Relaxed structures: Fm-3m SrS(100) on Pm-3m SrZrO3(100)

5 cells of SrS(100) on 5 of SrZrO3(100), with [03-1] along [012]; the film is strained by −2.8% and −2.8% in the plane and +1.1% along its normal. The learned potential PET-MAD placed the film on the substrate, for up to three pairs of terminations. DFT then relaxed up to 6 Å on each side of the interface, with the rest of the substrate held and the rest of the film rigid, and the same atoms of each slab alone.

The interface (75 O, 30 S, 55 Sr and 25 Zr atoms), relaxed in r2SCAN+rVV10:
185
Lattice="4.1398 8.2797 0 -8.2797 4.1398 0 0 0 50.4" pbc="T T F"
O -2.088 2.053 6.939
O -6.228 6.193 6.939
O -2.088 6.193 6.939
O 2.052 6.193 6.939
O -2.088 10.333 6.939
Sr -8.268 4.151 7.25
Sr -4.128 4.151 7.25
Sr 0.012 4.151 7.25
Sr -4.128 8.29 7.25
Sr 0.012 8.29 7.25
Zr -2.071 2.069 8.965
O -0.002 2.063 9.022
O -6.213 4.137 9.021
O -2.073 4.137 9.021
O 2.067 4.137 9.021
Zr -6.21 6.209 8.965
O -4.142 6.203 9.022
Zr -2.071 6.209 8.965
O -0.003 6.203 9.022
Zr 2.069 6.209 8.965
O -2.073 8.277 9.021
O 2.067 8.277 9.021
O -4.142 10.342 9.022
Zr -2.071 10.349 8.965
O -0.002 10.342 9.022
O -2.07 2.069 11.097
O -6.21 6.209 11.097
O -2.07 6.209 11.097
O 2.069 6.209 11.097
O -2.07 10.348 11.097
Sr -4.14 4.137 11.157
Sr 0 4.137 11.157
Sr -4.14 8.277 11.157
Sr 0 8.277 11.157
Sr -4.14 12.417 11.157
O -4.14 2.07 13.152
Zr -2.07 2.07 13.152
O 0 2.07 13.152
O -6.21 4.14 13.152
O -2.07 4.14 13.152
O 2.07 4.14 13.152
Zr -6.21 6.21 13.152
O -4.14 6.21 13.152
Zr -2.07 6.21 13.152
O 0 6.21 13.152
Zr 2.07 6.21 13.152
O -2.07 8.28 13.152
O 2.07 8.28 13.152
O -4.14 10.35 13.152
Zr -2.07 10.35 13.152
Sr 0 0 15.222
O -2.07 2.07 15.222
Sr -4.14 4.14 15.222
Sr 0 4.14 15.222
O -6.21 6.21 15.222
O -2.07 6.21 15.222
O 2.07 6.21 15.222
Sr -4.14 8.28 15.222
Sr 0 8.28 15.222
O -2.07 10.35 15.222
O -4.14 2.07 17.292
Zr -2.07 2.07 17.292
O 0 2.07 17.292
O -6.21 4.14 17.292
O -2.07 4.14 17.292
O 2.07 4.14 17.292
Zr -6.21 6.21 17.292
O -4.14 6.21 17.292
Zr -2.07 6.21 17.292
O 0 6.21 17.292
Zr 2.07 6.21 17.292
O -2.07 8.28 17.292
O 2.07 8.28 17.292
O -4.14 10.35 17.292
Zr -2.07 10.35 17.292
Sr 0 0 19.362
O -2.07 2.07 19.362
Sr -4.14 4.14 19.362
Sr 0 4.14 19.362
O -6.21 6.21 19.362
O -2.07 6.21 19.362
O 2.07 6.21 19.362
Sr -4.14 8.28 19.362
Sr 0 8.28 19.362
O -2.07 10.35 19.362
O 0.015 1.897 21.064
O -1.898 8.289 21.202
O -4.148 10.541 21.227
O 1.929 4.14 21.287
O -4.176 6.141 21.337
Zr -2.058 2.077 21.386
Zr -6.268 6.228 21.415
Zr -2.108 6.237 21.42
Zr 2.088 6.197 21.427
Zr -2.076 10.338 21.42
O -4.137 2.223 21.481
O -1.981 4.162 21.463
O 1.86 8.273 21.527
O -6.207 4.146 21.737
O -0.014 6.175 21.681
O -1.284 2.066 23.308
Sr 0.098 4.239 23.446
Sr -0.146 8.171 23.401
Sr -4.115 12.259 23.421
Sr -4.259 4.404 23.501
O 2.407 5.935 23.522
O -2.364 6.544 23.517
O -2.435 9.972 23.471
O -6.341 6.483 23.611
Sr -4.226 8.228 24.115
O -4.121 2.143 24.631
O -2.108 4.161 24.92
O 1.969 8.303 24.93
Zr -2.095 2.093 25.037
O 0.021 6.195 25.124
O -6.276 4.146 25.197
Zr -2.02 6.118 25.449
Zr -1.918 10.33 25.353
Zr 2.095 6.352 25.475
Zr -6.445 6.192 25.631
O -4.063 10.433 25.74
O 2.002 4.183 25.847
O -4.197 6.125 25.757
O -1.845 8.269 25.759
O -0.23 2.076 25.915
S -4.549 2.52 27.925
S -1.266 5.079 28.13
S 1.987 7.418 28.155
Sr -0.898 7.992 28.189
Sr -3.445 11.163 28.222
Sr -1.47 2.109 28.301
Sr -4.098 5.442 28.27
Sr 1.685 4.497 28.358
S -6.894 5.758 28.418
S -3.741 8.318 28.563
S -1.649 2.108 31.245
Sr -4.571 2.515 31.257
Sr -1.249 5.036 31.291
Sr 2.063 7.469 31.299
S -0.803 7.918 31.307
S -3.323 11.225 31.309
S 1.624 4.583 31.366
S -4.123 5.378 31.351
Sr -7.005 5.817 31.374
Sr -3.722 8.308 31.382
Sr -1.655 2.103 34.354
S -4.553 2.517 34.354
Sr 1.657 4.587 34.354
S -1.241 5.001 34.354
Sr -4.139 5.415 34.354
S -7.037 5.829 34.354
S 2.071 7.484 34.354
Sr -0.827 7.899 34.354
S -3.725 8.312 34.354
Sr -3.311 11.21 34.354
S -1.655 2.103 37.4
Sr -4.553 2.517 37.4
S 1.657 4.587 37.4
Sr -1.241 5.001 37.4
S -4.139 5.415 37.4
Sr -7.037 5.829 37.4
Sr 2.071 7.484 37.4
S -0.827 7.899 37.4
Sr -3.725 8.312 37.4
S -3.311 11.21 37.4
Sr -1.65 2.104 40.447
S -4.547 2.52 40.429
Sr 1.662 4.588 40.447
S -1.236 5.004 40.429
Sr -4.134 5.416 40.447
S -7.031 5.832 40.429
S 2.076 7.488 40.429
Sr -0.822 7.9 40.447
S -3.72 8.316 40.429
Sr -3.306 11.212 40.447
Sr -4.546 2.517 43.419
Sr -1.235 5.001 43.419
Sr -7.03 5.829 43.419
Sr 2.077 7.485 43.419
Sr -3.719 8.313 43.419
S -1.648 2.104 43.464
S 1.664 4.588 43.464
S -4.132 5.416 43.464
S -0.82 7.9 43.464
S -3.304 11.212 43.464

The strained slab of Fm-3m SrS(100) alone (30 S and 30 Sr atoms), relaxed in r2SCAN+rVV10:
60
Lattice="4.1398 8.2797 0 -8.2797 4.1398 0 0 0 28.8" pbc="T T F"
S -4.554 2.517 6.812
S -1.242 4.998 6.813
S -7.037 5.826 6.812
S 2.071 7.485 6.813
S -3.726 8.311 6.812
Sr -1.657 2.1 6.856
Sr 1.656 4.584 6.856
Sr -4.139 5.412 6.859
Sr -0.829 7.896 6.858
Sr -3.311 11.208 6.858
S -1.659 2.103 9.848
Sr -4.555 2.515 9.831
S 1.653 4.586 9.848
Sr -1.244 5 9.83
S -4.142 5.414 9.849
Sr -7.04 5.827 9.829
Sr 2.068 7.484 9.828
S -0.83 7.898 9.85
Sr -3.728 8.312 9.83
S -3.315 11.213 9.849
Sr -1.66 2.102 12.879
S -4.558 2.516 12.879
Sr 1.651 4.586 12.879
S -1.246 5 12.879
Sr -4.144 5.414 12.879
S -7.042 5.828 12.879
S 2.065 7.484 12.879
Sr -0.832 7.898 12.879
S -3.73 8.312 12.879
Sr -3.316 11.21 12.879
S -1.66 2.102 15.924
Sr -4.558 2.516 15.924
S 1.651 4.586 15.924
Sr -1.246 5 15.924
S -4.144 5.414 15.924
Sr -7.042 5.828 15.924
Sr 2.065 7.484 15.924
S -0.832 7.898 15.924
Sr -3.73 8.312 15.924
S -3.316 11.21 15.924
Sr -1.656 2.104 18.971
S -4.553 2.519 18.953
Sr 1.656 4.588 18.971
S -1.241 5.003 18.953
Sr -4.139 5.416 18.971
S -7.037 5.831 18.953
S 2.071 7.487 18.953
Sr -0.828 7.899 18.971
S -3.725 8.315 18.953
Sr -3.312 11.211 18.971
Sr -4.552 2.516 21.944
Sr -1.24 5 21.944
Sr -7.036 5.828 21.944
Sr 2.072 7.484 21.944
Sr -3.724 8.312 21.944
S -1.654 2.104 21.988
S 1.658 4.588 21.988
S -4.138 5.416 21.988
S -0.826 7.9 21.988
S -3.31 11.211 21.988

The interface (75 O, 30 S, 55 Sr and 25 Zr atoms), relaxed in r2SCAN+rVV10:
185
Lattice="4.1398 8.2797 0 -8.2797 4.1398 0 0 0 50.4" pbc="T T F"
Zr -2.072 2.065 7.019
O 0.002 2.064 7.033
O -6.204 4.136 7.032
O -2.064 4.136 7.032
Zr -6.212 6.205 7.019
O -4.138 6.204 7.033
Zr -2.072 6.205 7.019
O 0.002 6.204 7.033
Zr 2.068 6.205 7.019
O -6.204 8.276 7.032
O -2.064 8.276 7.032
O 2.075 8.276 7.032
O -4.138 10.344 7.033
Zr -2.072 10.345 7.019
O 0.002 10.344 7.033
Sr -4.148 4.134 8.853
Sr -0.008 4.134 8.853
Sr -4.148 8.274 8.853
Sr -0.008 8.274 8.853
Sr 4.132 8.274 8.853
O -2.065 2.068 8.973
O -6.205 6.208 8.973
O -2.065 6.208 8.973
O 2.075 6.208 8.973
O -2.065 10.348 8.973
O -4.136 2.07 11.059
Zr -2.069 2.069 11.064
O 0.004 2.07 11.059
O -6.196 4.139 11.061
O -2.056 4.139 11.061
Zr -6.209 6.209 11.064
O -4.136 6.21 11.059
Zr -2.069 6.209 11.064
O 0.004 6.21 11.059
Zr 2.071 6.209 11.064
O -6.196 8.279 11.061
O -2.056 8.279 11.061
O 2.084 8.279 11.061
O -4.136 10.35 11.059
Zr -2.069 10.349 11.064
Sr 0 0 13.11
O -2.07 2.07 13.11
Sr -4.14 4.14 13.11
Sr 0 4.14 13.11
O -6.21 6.21 13.11
O -2.07 6.21 13.11
O 2.07 6.21 13.11
Sr -4.14 8.28 13.11
Sr 0 8.28 13.11
O -2.07 10.35 13.11
O -4.14 2.07 15.18
Zr -2.07 2.07 15.18
O 0 2.07 15.18
O -6.21 4.14 15.18
O -2.07 4.14 15.18
O 2.07 4.14 15.18
Zr -6.21 6.21 15.18
O -4.14 6.21 15.18
Zr -2.07 6.21 15.18
O 0 6.21 15.18
Zr 2.07 6.21 15.18
O -2.07 8.28 15.18
O 2.07 8.28 15.18
O -4.14 10.35 15.18
Zr -2.07 10.35 15.18
Sr 0 0 17.25
O -2.07 2.07 17.25
Sr -4.14 4.14 17.25
Sr 0 4.14 17.25
O -6.21 6.21 17.25
O -2.07 6.21 17.25
O 2.07 6.21 17.25
Sr -4.14 8.28 17.25
Sr 0 8.28 17.25
O -2.07 10.35 17.25
O -4.14 2.07 19.32
Zr -2.07 2.07 19.32
O 0 2.07 19.32
O -6.21 4.14 19.32
O -2.07 4.14 19.32
O 2.07 4.14 19.32
Zr -6.21 6.21 19.32
O -4.14 6.21 19.32
Zr -2.07 6.21 19.32
O 0 6.21 19.32
Zr 2.07 6.21 19.32
O -2.07 8.28 19.32
O 2.07 8.28 19.32
O -4.14 10.35 19.32
Zr -2.07 10.35 19.32
Sr 0.003 0.022 21.235
Sr -4.284 4.079 21.317
Sr -0.087 4.106 21.3
O -1.788 6.226 21.262
Sr 0.017 8.158 21.298
Sr -4.188 8.387 21.308
O -1.885 1.92 21.427
O -6.406 6.047 21.419
O 2.234 6.362 21.432
O -2.217 10.567 21.422
O -4.141 5.884 23.03
O -2.417 8.303 23.08
O -1.806 4.155 23.166
O 0.019 6.489 23.247
O -4.143 2.159 23.261
Zr -2.123 6.233 23.272
O -6.07 8.289 23.26
Zr -2.096 2.123 23.531
Zr -6.146 6.238 23.537
Zr 2.042 6.196 23.564
Zr -2.064 10.307 23.557
O 0.06 2.086 23.84
O -6.268 4.11 23.853
O 2.112 8.34 23.86
O -4.17 10.46 23.884
Sr -0.018 0.099 25.238
Sr -0.277 4.226 25.238
Sr -4.129 4.285 25.217
O -2.079 6.288 25.238
Sr -0.005 8.005 25.283
Sr -3.972 8.321 25.263
O -2.26 2.698 25.532
O -5.47 6.385 25.491
O -1.807 9.661 25.497
O 1.501 5.919 25.55
S 0.492 2.705 28.105
Sr -2.349 3.09 28.086
Sr 1.06 5.663 28.104
Sr -4.901 6.471 28.089
S 1.412 8.506 28.131
Sr -1.545 9.048 28.127
S -5.273 3.641 28.16
S -4.369 9.393 28.195
S -1.89 6.046 28.257
Sr -3.994 12.265 28.611
Sr 0.549 2.794 31.234
S -2.335 3.139 31.225
S 0.997 5.657 31.226
Sr -1.924 6.057 31.182
S -4.848 6.471 31.213
Sr 1.344 8.543 31.246
S -1.52 8.986 31.215
Sr -5.194 3.588 31.253
Sr -4.408 9.331 31.266
S -3.996 12.273 31.368
S 0.558 2.751 34.279
Sr -2.34 3.165 34.279
S -5.238 3.579 34.279
Sr 0.972 5.649 34.279
S -1.926 6.063 34.279
Sr -4.824 6.477 34.279
S 1.386 8.547 34.279
Sr -1.512 8.961 34.279
S -4.41 9.375 34.279
Sr -3.996 12.273 34.279
Sr 0.558 2.751 37.324
S -2.34 3.165 37.324
Sr -5.238 3.579 37.324
S 0.972 5.649 37.324
Sr -1.926 6.063 37.324
S -4.824 6.477 37.324
Sr 1.386 8.547 37.324
S -1.512 8.961 37.324
Sr -4.41 9.375 37.324
S -3.996 12.273 37.324
S 0.563 2.755 40.353
Sr -2.335 3.167 40.372
S -5.233 3.582 40.353
Sr 0.976 5.651 40.372
S -1.921 6.066 40.353
Sr -4.819 6.478 40.372
S 1.391 8.55 40.353
Sr -1.507 8.962 40.372
S -4.405 9.378 40.353
Sr -3.991 12.274 40.372
Sr 0.564 2.751 43.344
Sr -5.232 3.579 43.344
Sr -1.92 6.063 43.344
Sr 1.392 8.547 43.344
Sr -4.404 9.375 43.344
S -2.333 3.167 43.388
S 0.978 5.651 43.388
S -4.817 6.479 43.388
S -1.505 8.963 43.388
S -3.989 12.274 43.388
